Relaxed structures: Fm-3m Al(111) on P63/mmc WS2(0001)

9 cells of Al(111) on 7 of WS2(0001), with [01-1] along [5-4-10]; the film is strained by −0.7% and −0.7% in the plane and +0.7% along its normal. The learned potential PET-MAD placed the film on the substrate, for up to three pairs of terminations. DFT then relaxed up to 6 Å on each side of the interface, with the rest of the substrate held and the rest of the film rigid, and the same atoms of each slab alone.

The interface (Al54S56W28), relaxed in r2SCAN+rVV10:
138
Lattice="-1.5837 8.2292 0 -6.3348 -5.4861 0 0 0 50.4" pbc="T T F"
S -6.334 -1.83 7.125
S -3.166 -1.83 7.125
S -4.75 0.913 7.125
S -1.583 0.913 7.125
S -6.334 3.656 7.125
S -3.166 3.656 7.125
S -1.583 6.4 7.125
W -6.335 -3.659 8.687
W -4.752 -0.916 8.687
W -1.584 -0.916 8.687
W -6.335 1.827 8.687
W -3.168 1.827 8.687
W -4.752 4.57 8.687
W -1.584 4.57 8.687
S -6.335 -1.829 10.249
S -3.167 -1.829 10.249
S -4.751 0.914 10.249
S -1.584 0.914 10.249
S -6.335 3.657 10.249
S -3.167 3.657 10.249
S -1.584 6.4 10.249
S -6.335 -3.657 13.302
S -4.751 -0.914 13.302
S -1.584 -0.914 13.302
S -6.335 1.829 13.302
S -3.167 1.829 13.302
S -4.751 4.572 13.302
S -1.584 4.572 13.302
W -6.335 -1.829 14.864
W -3.167 -1.829 14.864
W -4.751 0.914 14.864
W -1.584 0.914 14.864
W -6.335 3.657 14.864
W -3.167 3.657 14.864
W -1.584 6.401 14.864
S -6.335 -3.657 16.425
S -4.751 -0.914 16.425
S -1.584 -0.914 16.425
S -6.335 1.829 16.425
S -3.167 1.829 16.425
S -4.751 4.572 16.425
S -1.584 4.572 16.425
S -6.335 -1.829 19.512
S -3.167 -1.829 19.512
S -4.751 0.914 19.512
S -1.584 0.914 19.512
S -6.335 3.657 19.512
S -3.167 3.657 19.512
S -1.584 6.401 19.512
W -6.335 -3.657 21.073
W -4.751 -0.914 21.073
W -1.584 -0.914 21.073
W -6.335 1.829 21.073
W -3.167 1.829 21.073
W -4.751 4.572 21.073
W -1.584 4.572 21.073
S -6.335 -1.829 22.635
S -3.167 -1.829 22.635
S -4.751 0.914 22.635
S -1.584 0.914 22.635
S -6.335 3.657 22.635
S -3.167 3.657 22.635
S -1.584 6.401 22.635
S -6.334 -3.655 25.655
S -4.755 -0.911 25.655
S -1.584 -0.913 25.653
S -6.335 1.828 25.655
S -3.169 1.832 25.654
S -4.752 4.573 25.651
S -1.581 4.575 25.655
W -6.335 -1.829 27.22
W -3.17 -1.827 27.213
W -4.751 0.916 27.219
W -1.585 0.916 27.214
W -6.334 3.657 27.215
W -3.166 3.661 27.215
W -1.585 6.402 27.218
S -6.336 -3.665 28.788
S -4.751 -0.914 28.787
S -1.594 -0.909 28.785
S -6.336 1.831 28.786
S -3.162 1.838 28.786
S -4.75 4.575 28.783
S -1.583 4.575 28.787
Al -6.405 -4.146 31.843
Al -4.288 -2.314 31.946
Al -6.928 -1.403 31.915
Al -2.174 -0.499 31.884
Al -4.823 0.425 31.935
Al -7.459 1.328 31.925
Al -2.717 2.245 31.856
Al -5.359 3.161 31.937
Al -3.238 4.987 31.939
Al -4.81 -3.813 34.279
Al -2.689 -1.978 34.283
Al -5.329 -1.064 34.278
Al -0.582 -0.147 34.26
Al -3.217 0.775 34.262
Al -5.861 1.677 34.277
Al -1.107 2.589 34.259
Al -3.745 3.502 34.283
Al -1.63 5.327 34.28
Al -5.843 -2.534 36.581
Al -3.732 -0.705 36.581
Al -6.371 0.209 36.581
Al -1.62 1.124 36.581
Al -4.26 2.038 36.581
Al -6.899 2.952 36.581
Al -2.148 3.867 36.581
Al -4.787 4.781 36.581
Al -2.676 6.61 36.581
Al -6.371 -4.058 38.894
Al -4.26 -2.229 38.894
Al -6.899 -1.315 38.894
Al -2.148 -0.4 38.894
Al -4.787 0.514 38.894
Al -7.427 1.428 38.894
Al -2.676 2.343 38.894
Al -5.315 3.257 38.894
Al -3.204 5.086 38.894
Al -4.785 -3.753 41.201
Al -2.673 -1.924 41.201
Al -5.313 -1.01 41.201
Al -0.561 -0.096 41.201
Al -3.201 0.819 41.201
Al -5.84 1.733 41.201
Al -1.089 2.647 41.201
Al -3.729 3.562 41.201
Al -1.617 5.39 41.201
Al -5.843 -2.538 43.529
Al -3.732 -0.71 43.529
Al -6.371 0.205 43.529
Al -1.62 1.119 43.529
Al -4.26 2.033 43.529
Al -6.899 2.948 43.529
Al -2.148 3.862 43.529
Al -4.787 4.776 43.529
Al -2.676 6.605 43.529

The strained slab of Fm-3m Al(111) alone (Al54), relaxed in r2SCAN+rVV10:
54
Lattice="-1.5837 8.2292 0 -6.3348 -5.4861 0 0 0 25.6" pbc="T T F"
Al -6.406 -4.168 6.992
Al -4.295 -2.339 6.992
Al -6.934 -1.424 6.992
Al -2.183 -0.51 6.992
Al -4.822 0.404 6.992
Al -7.462 1.319 6.992
Al -2.711 2.233 6.992
Al -5.35 3.147 6.992
Al -3.239 4.976 6.992
Al -4.818 -3.849 9.343
Al -2.706 -2.021 9.343
Al -5.345 -1.106 9.343
Al -0.594 -0.192 9.343
Al -3.234 0.723 9.343
Al -5.873 1.637 9.343
Al -1.122 2.551 9.343
Al -3.762 3.466 9.343
Al -1.65 5.294 9.343
Al -5.864 -2.605 11.643
Al -3.752 -0.777 11.643
Al -6.392 0.138 11.643
Al -1.641 1.052 11.643
Al -4.28 1.966 11.643
Al -6.92 2.881 11.643
Al -2.169 3.795 11.643
Al -4.808 4.709 11.643
Al -2.697 6.538 11.643
Al -6.392 -4.129 13.956
Al -4.28 -2.301 13.956
Al -6.92 -1.386 13.956
Al -2.169 -0.472 13.956
Al -4.808 0.442 13.956
Al -7.448 1.357 13.956
Al -2.697 2.271 13.956
Al -5.336 3.186 13.956
Al -3.224 5.014 13.956
Al -4.805 -3.825 16.263
Al -2.694 -1.996 16.263
Al -5.333 -1.081 16.263
Al -0.582 -0.167 16.263
Al -3.222 0.747 16.263
Al -5.861 1.661 16.263
Al -1.11 2.576 16.263
Al -3.749 3.49 16.263
Al -1.638 5.319 16.263
Al -5.864 -2.61 18.591
Al -3.752 -0.781 18.591
Al -6.392 0.133 18.591
Al -1.641 1.048 18.591
Al -4.28 1.962 18.591
Al -6.92 2.876 18.591
Al -2.168 3.791 18.591
Al -4.808 4.705 18.591
Al -2.696 6.534 18.591
